Relaxed crystal structures

SiO2 (Cc), relaxed in r2SCAN:
{"group": "Cc", "cell": {"a": 18.546, "b": 5.013, "c": 23.824, "beta": 105.89}, "sites": [["Si", "4a", 0, 0.0393, 0], ["Si", "4a", 0.0224, 0.4466, 0.2408], ["Si", "4a", 0.0267, 0.0542, 0.8155], ["Si", "4a", 0.0955, 0.4615, 0.5345], ["Si", "4a", 0.1437, 0.4416, 0.6708], ["Si", "4a", 0.1815, 0.0621, 0.3987], ["Si", "4a", 0.2242, 0.4374, 0.9765], ["Si", "4a", 0.2432, 0.0587, 0.1988], ["Si", "4a", 0.2998, 0.0404, 0.8334], ["Si", "4a", 0.3724, 0.0477, 0.6404], ["Si", "4a", 0.38, 0.4524, 0.0666], ["Si", "4a", 0.3951, 0.4584, 0.3727], ["O", "4a", 0.0314, 0.141, 0.2627], ["O", "4a", 0.0312, 0.3386, -0.0017], ["O", "4a", 0.0351, 0.3594, 0.7967], ["O", "4a", 0.0709, 0.1607, 0.514], ["O", "4a", 0.084, 0.4943, 0.7068], ["O", "4a", 0.0926, 0.0101, 0.3739], ["O", "4a", 0.1037, 0.4986, 0.6029], ["O", "4a", 0.1751, 0.4761, 0.0224], ["O", "4a", 0.1711, 0.1354, 0.6801], ["O", "4a", 0.1957, 0.3652, 0.4215], ["O", "4a", 0.2167, 0.1345, 0.9529], ["O", "4a", 0.2153, 0.3647, 0.194], ["O", "4a", 0.2201, 0.0163, 0.3463], ["O", "4a", 0.2916, 0.0007, 0.7649], ["O", "4a", 0.2943, 0.0117, 0.155], ["O", "4a", 0.3108, 0.4981, 0.0093], ["O", "4a", 0.3245, 0.3426, 0.8523], ["O", "4a", 0.3637, 0.1575, 0.371], ["O", "4a", 0.3732, 0.3522, 0.6187], ["O", "4a", 0.3807, 0.1479, 0.0887], ["O", "4a", 0.4398, -0.0013, 0.1985], ["O", "4a", 0.4428, 0.469, 0.9379], ["O", "4a", 0.4469, 0.4888, 0.3287], ["O", "4a", 0.4573, 0.4875, 0.5503]]}
